Relaxed point defects in AsLiAl2Zn2S4 (C2)

Each is one defect in a periodic cell, named by the atoms that it adds and removes. Nearby atoms may have rearranged, and its site needn't be the most stable one. Unless it was free, the lattice is the bulk crystal's, which may come from another functional.

P in place of one S atom (Al10As5Li5PS19Zn10, charge +1), loosely relaxed in r2SCAN:
50
Lattice="-5.9495 5.4777 -6.0617 -0.0811 8.2165 6.1446 6.1118 5.4777 -6.2275" pbc="T T T"
Zn 0.719 9.476 -10.514
S 1.514 10.784 -8.702
Zn -0.362 12.025 -8.582
S 3.709 8.29 -7.403
P -1.816 11.694 -6.877
Al 1.958 9.634 -6.783
Al -4.085 6.943 -6.676
As -5.917 5.506 -6.073
As 0.114 8.259 -6.148
As -0.26 13.433 -6.003
Al 4.292 6.909 -5.683
Al -1.588 9.766 -5.419
Al -1.908 15.134 -5.398
S 2.548 5.557 -5.006
S -3.412 8.378 -5.004
S 2.535 10.998 -5.019
Zn 0.594 6.795 -4.301
Zn 0.61 12.166 -4.107
S 4.916 8.187 -3.924
S -1.179 5.334 -3.76
S -1.123 16.31 -3.662
S -1.175 10.814 -3.489
Li 3.103 4.066 -3.184
Li -2.88 6.866 -3.141
Li 3.067 9.552 -3.097
Li 3.02 15.021 -3.108
Li -3.059 12.236 -2.963
S 1.24 8.131 -2.454
S 1.283 2.716 -2.392
S 1.247 13.575 -2.382
S -4.887 10.741 -2.332
Zn -0.507 4.14 -1.86
Zn 5.47 12.259 -1.9
Zn -0.546 14.984 -1.791
Zn -0.536 9.462 -1.727
S -2.512 8.172 -1.117
S 3.553 10.98 -1.136
S -2.471 13.725 -1.115
Al 1.907 7.104 -0.568
Al -4.334 9.431 -0.62
Al 1.799 12.358 -0.561
As 0.096 5.589 -0.056
As -0.032 10.945 0.068
Al -1.907 12.304 0.602
Al -1.805 6.885 0.654
S -3.686 10.83 1.122
S 2.304 8.358 1.304
Zn 0.602 4.118 1.739
Zn 0.411 9.61 1.993
S -1.297 8.085 2.494

P in place of one S atom (Al10As5Li5PS19Zn10, charge +3), loosely relaxed in r2SCAN:
50
Lattice="-5.9495 5.4777 -6.0617 -0.0811 8.2165 6.1446 6.1118 5.4777 -6.2275" pbc="T T T"
Zn 0.759 9.428 -10.181
S 1.397 10.831 -8.496
Zn -0.374 12.241 -7.989
S 3.719 8.201 -7.322
S -2.329 11.025 -7.332
Al -4.146 6.887 -6.708
Al 1.937 9.561 -6.721
As 0.104 13.814 -6.252
As 0.066 8.137 -6.173
As 0.22 18.979 -6.019
Al 4.153 6.736 -5.674
Al -1.733 9.625 -5.629
Al -1.72 15.163 -5.569
S 2.469 5.408 -5.057
S -3.459 8.201 -5.001
S 2.543 10.98 -5.029
Zn 0.597 12.249 -4.458
Zn 0.614 6.764 -4.289
S 4.98 7.876 -3.932
S -1.142 10.785 -3.803
S -1.158 5.39 -3.652
S -1.215 16.329 -3.701
Li -2.764 12.379 -3.399
Li 3.159 9.467 -3.206
Li 3.01 4.055 -3.087
Li -2.979 6.844 -2.983
Li 3.078 14.892 -2.915
S 1.279 8.121 -2.514
S 1.233 13.477 -2.543
S 1.223 2.566 -2.444
Zn 5.116 12.484 -2.126
Zn -0.178 15.162 -2.045
Zn -0.519 9.513 -1.914
Zn -0.5 4.069 -1.833
P -4.653 11.979 -1.35
S 3.574 11.02 -1.282
S -2.523 8.403 -1.139
S -2.878 13.244 -1.097
Al 1.877 6.931 -0.71
Al 1.746 12.325 -0.681
Al -4.127 9.799 -0.225
As 0.005 5.594 -0.022
As -0.052 10.933 -0.046
Al -1.916 6.933 0.537
Al -1.823 12.224 0.85
S 2.461 8.338 1.005
Zn 0.424 3.774 1.351
S -3.508 10.922 1.633
Zn 0.571 9.557 1.787
S -1.296 8.221 2.293

P in place of one S atom (Al20As10Li10PS39Zn20, charge -1), relaxed in r2SCAN:
100
Lattice="0.1623 -5.4777 -12.2892 11.9802 2.7388 5.9787 -6.1118 -10.9553 6.2275" pbc="T T T"
Zn 0.676 -6.886 -10.41
S -1.082 -8.356 -9.86
Li 3.143 -4.14 -9.257
S 1.361 -5.591 -8.591
Zn -0.427 -9.614 -7.976
S -2.362 -10.899 -7.264
Al 7.946 -4.061 -6.866
Al 1.903 -6.808 -6.785
As 6.111 -5.465 -6.234
As 0.087 -8.206 -6.116
Al -1.779 -6.759 -5.579
Al 4.274 -4.067 -5.601
Al -1.758 -12.269 -5.522
S 8.544 -2.69 -5.135
S 2.539 -10.937 -5.022
S 2.524 -5.437 -5.03
S -3.508 -13.645 -4.943
Zn 6.616 -6.91 -4.381
Zn 0.615 -9.647 -4.299
Zn 0.576 -4.164 -4.312
S 4.851 -8.354 -3.792
S 4.866 -2.865 -3.786
S -1.162 -11.08 -3.698
S -1.153 -5.623 -3.692
Li 9.046 -4.2 -3.255
Li 3.06 -12.38 -3.108
Li 3.051 -6.885 -3.119
Li 3.058 -1.415 -3.112
Li -2.97 -9.63 -3.027
S 1.238 -13.816 -2.452
S 7.249 -5.626 -2.536
S 1.258 -8.351 -2.438
S 1.248 -2.868 -2.447
Zn 11.433 -1.517 -1.982
Zn 5.503 -9.636 -1.926
Zn -0.51 -6.9 -1.86
Zn 5.524 -4.148 -1.915
Zn -0.52 -12.375 -1.842
P 9.597 -2.763 -1.407
S 3.588 -10.918 -1.205
S 3.589 -5.438 -1.204
S -2.437 -13.648 -1.117
S -2.439 -8.172 -1.124
Al 7.922 -1.359 -0.751
Al 7.866 -6.779 -0.698
Al 1.838 -9.547 -0.62
Al 1.836 -4.065 -0.628
Al -4.201 -12.279 -0.536
As 6.024 -13.683 -0.076
As 6.031 -8.193 -0.088
As 6.025 -2.698 -0.082
As 0.001 -10.94 0.009
As 0.008 -5.472 -0.002
As -6.021 -13.684 0.057
Al 4.194 -6.802 0.546
Al 4.187 -1.331 0.545
Al 4.198 -12.271 0.563
Al -1.833 -9.533 0.626
Al -1.827 -4.072 0.618
S 8.459 0.055 1.035
S 2.445 -8.181 1.129
S 8.476 -5.457 1.062
S 2.426 -2.696 1.121
S -3.58 -10.903 1.211
Zn 6.563 -4.163 1.736
Zn 6.541 -9.635 1.762
Zn 0.529 -12.37 1.873
Zn 0.522 -6.9 1.853
S 4.807 -11.071 2.356
S -1.264 -8.321 2.44
S 4.783 -5.599 2.359
S 4.782 -0.118 2.357
Li 9.017 -1.419 2.917
Li 2.977 -9.654 3.036
Li 2.972 -4.148 3.027
Li -3.068 -6.874 3.12
S 7.204 -8.336 3.617
S 7.198 -2.862 3.609
S 1.126 -11.048 3.7
S 1.168 -5.603 3.704
Zn 11.467 1.314 4.131
Zn 5.43 -6.905 4.208
Zn 5.428 -1.425 4.206
Zn -0.614 -9.629 4.292
S 9.538 0.035 4.848
S 3.515 -8.184 4.94
S 3.512 -2.704 4.94
S -2.533 -10.907 5.025
Al 7.785 -4.061 5.424
Al 1.761 -6.813 5.512
Al -4.286 -9.543 5.606
As -0.088 -8.192 6.142
As 5.958 -5.467 6.059
Al 4.119 -9.57 6.69
Al 4.113 -4.076 6.678
S 8.387 -2.696 7.176
Zn 6.468 -6.906 7.912
Zn 0.448 -9.645 7.979
S 4.706 -8.344 8.504
S 7.11 -5.599 9.765

P in place of one S atom (Al20As10Li10PS39Zn20, atomic moments summing to 0.5 μB), relaxed in r2SCAN:
100
Lattice="0.1623 -5.4777 -12.2892 11.9802 2.7388 5.9787 -6.1118 -10.9553 6.2275" pbc="T T T"
Zn 0.708 -6.902 -10.448
S -1.052 -8.341 -9.845
Li 3.167 -4.129 -9.27
S 1.396 -5.605 -8.61
Zn -0.419 -9.631 -7.976
S -2.353 -10.896 -7.263
Al 1.922 -6.806 -6.767
Al 7.948 -4.051 -6.846
As 6.118 -5.456 -6.219
As -5.943 -16.417 -6.064
As 0.105 -8.215 -6.116
Al 4.282 -4.058 -5.594
Al -1.747 -12.26 -5.517
Al -1.73 -6.812 -5.467
S 8.559 -2.671 -5.106
S 2.55 -10.923 -5.011
S 2.531 -5.432 -5.022
S -3.497 -13.639 -4.945
Zn 6.651 -6.877 -4.363
Zn 0.626 -9.654 -4.28
Zn 0.593 -4.197 -4.278
S 4.878 -8.323 -3.784
S 4.869 -2.858 -3.778
S -1.165 -11.07 -3.691
S -1.148 -5.621 -3.635
Li 9.154 -4.129 -3.242
Li 3.073 -12.378 -3.109
Li 3.058 -6.889 -3.113
Li 3.062 -1.409 -3.104
Li -2.979 -9.635 -3.01
S 7.322 -5.555 -2.522
S 1.252 -2.866 -2.454
S 1.245 -13.799 -2.431
S 1.26 -8.346 -2.431
Zn 11.542 -1.501 -2.142
Zn 5.516 -9.631 -1.937
Zn 5.524 -4.147 -1.923
Zn -0.527 -12.368 -1.838
Zn -0.505 -6.922 -1.807
S 3.596 -10.908 -1.211
S 3.603 -5.436 -1.211
P 9.702 -2.578 -1.204
S -2.45 -13.654 -1.117
S -2.445 -8.181 -1.108
Al 7.883 -6.776 -0.705
Al 7.844 -1.262 -0.695
Al -4.225 -12.314 -0.561
Al 1.838 -9.546 -0.617
Al 1.849 -4.066 -0.633
As 12.004 -0.056 -0.177
As 6.041 -8.178 -0.104
As 6.036 -2.712 -0.077
As -0.005 -10.939 0.012
As 0.019 -5.462 0.016
Al 4.208 -12.267 0.534
Al 4.202 -6.794 0.546
Al 4.2 -1.319 0.546
Al -1.848 -9.55 0.636
Al -1.82 -4.061 0.629
S 2.454 -8.175 1.124
S 8.481 -5.447 1.065
S 2.453 -2.699 1.115
S 8.439 0.082 1.081
S -3.606 -10.946 1.194
Zn 6.574 -9.608 1.739
Zn 6.564 -4.155 1.765
Zn 0.519 -12.362 1.87
Zn 0.524 -6.909 1.86
S 4.816 -11.043 2.328
S -1.271 -8.325 2.442
S 4.791 -5.595 2.364
S 4.787 -0.122 2.367
Li 2.98 -9.632 3.033
Li 2.982 -4.147 3.034
Li 9.013 -1.409 2.952
Li -3.066 -6.872 3.123
S 7.185 -8.346 3.624
S 7.204 -2.856 3.623
S 1.133 -11.03 3.703
S 1.176 -5.601 3.704
Zn 11.467 1.309 4.134
Zn 5.426 -6.894 4.22
Zn 5.437 -1.421 4.221
Zn -0.621 -9.608 4.298
S 3.508 -8.177 4.944
S 3.517 -2.696 4.947
S 9.542 0.049 4.865
S -2.522 -10.904 5.028
Al 7.791 -4.054 5.441
Al 1.762 -6.795 5.524
Al -4.273 -9.534 5.601
As 5.962 -5.46 6.068
As -0.08 -8.183 6.151
Al 4.082 -9.551 6.69
Al 4.128 -4.059 6.694
S 8.403 -2.685 7.188
Zn 6.473 -6.905 7.91
Zn 0.418 -9.61 8.012
S 4.718 -8.36 8.497
S 7.115 -5.601 9.76
